Relaxed structures: Fm-3m Pt(100) on Fm-3m CaTe(100)

5 cells of Pt(100) on 2 of CaTe(100), with [031] along [001]; the film is strained by +2.2% and +2.2% in the plane and −3.7% along its normal. The learned potential PET-MAD placed the film on the substrate, for up to three pairs of terminations. DFT then relaxed up to 6 Å on each side of the interface, with the rest of the substrate held and the rest of the film rigid, and the same atoms of each slab alone.

The interface (Ca12Pt30Te12), relaxed in r2SCAN+rVV10:
54
Lattice="4.497 4.497 0 -4.497 4.497 0 0 0 40.96" pbc="T T F"
Te -4.494 4.496 6.628
Te 0.003 4.496 6.628
Ca -2.244 2.248 6.793
Ca -2.244 6.745 6.793
Ca -4.49 4.5 9.834
Ca 0.007 4.5 9.834
Te -2.246 2.25 9.886
Te -2.246 6.747 9.886
Te 0 0 13.039
Ca -2.248 2.248 13.039
Ca 2.248 2.248 13.039
Te 0 4.497 13.039
Ca 0 0 16.219
Te -2.248 2.248 16.219
Te 2.248 2.248 16.219
Ca 0 4.497 16.219
Te 4.496 4.497 19.341
Ca 2.247 2.25 19.394
Te -0.002 4.498 19.403
Ca 2.247 6.746 19.394
Ca 0.001 8.99 22.468
Te -2.248 2.248 22.615
Te 2.24 2.254 22.615
Ca -0.007 4.504 22.595
Pt 0.79 2.67 24.845
Pt -1.845 3.704 24.843
Pt 1.822 5.304 24.846
Pt -0.81 6.338 24.843
Pt 4.485 4.504 25.152
Pt -0.916 1.866 26.844
Pt 2.627 3.598 26.845
Pt -0.011 4.504 26.792
Pt -2.649 5.407 26.843
Pt 0.893 7.143 26.844
Pt 0.895 2.709 28.726
Pt -1.806 3.597 28.726
Pt 4.485 4.503 28.713
Pt 1.782 5.411 28.726
Pt -0.919 6.297 28.726
Pt -0.911 1.805 30.593
Pt 2.686 3.604 30.593
Pt -0.012 4.503 30.593
Pt -2.71 5.403 30.593
Pt 0.887 7.202 30.593
Pt 0.889 2.705 32.482
Pt -1.809 3.605 32.482
Pt 4.487 4.504 32.482
Pt 1.789 5.404 32.482
Pt -0.909 6.303 32.482
Pt -0.908 1.808 34.324
Pt 2.689 3.606 34.324
Pt -0.009 4.506 34.324
Pt -2.707 5.405 34.324
Pt 0.891 7.204 34.324

The strained slab of Fm-3m Pt(100) alone (Pt30), relaxed in r2SCAN+rVV10:
30
Lattice="4.497 4.497 0 -4.497 4.497 0 0 0 22.4" pbc="T T F"
Pt 0.886 2.711 6.524
Pt -1.812 3.61 6.524
Pt 4.483 4.509 6.524
Pt 1.785 5.409 6.524
Pt -0.913 6.308 6.524
Pt -0.915 1.809 8.366
Pt 2.682 3.607 8.366
Pt -0.016 4.507 8.366
Pt -2.714 5.406 8.366
Pt 0.884 7.205 8.366
Pt 0.881 2.707 10.255
Pt -1.817 3.606 10.255
Pt 4.479 4.505 10.255
Pt 1.781 5.405 10.255
Pt -0.917 6.304 10.255
Pt -0.917 1.807 12.145
Pt 2.681 3.606 12.145
Pt -0.018 4.505 12.145
Pt -2.716 5.405 12.145
Pt 0.882 7.204 12.145
Pt 0.884 2.707 14.034
Pt -1.814 3.607 14.034
Pt 4.481 4.506 14.034
Pt 1.783 5.406 14.034
Pt -0.915 6.305 14.034
Pt -0.914 1.81 15.876
Pt 2.684 3.608 15.876
Pt -0.014 4.508 15.876
Pt -2.713 5.407 15.876
Pt 0.885 7.206 15.876
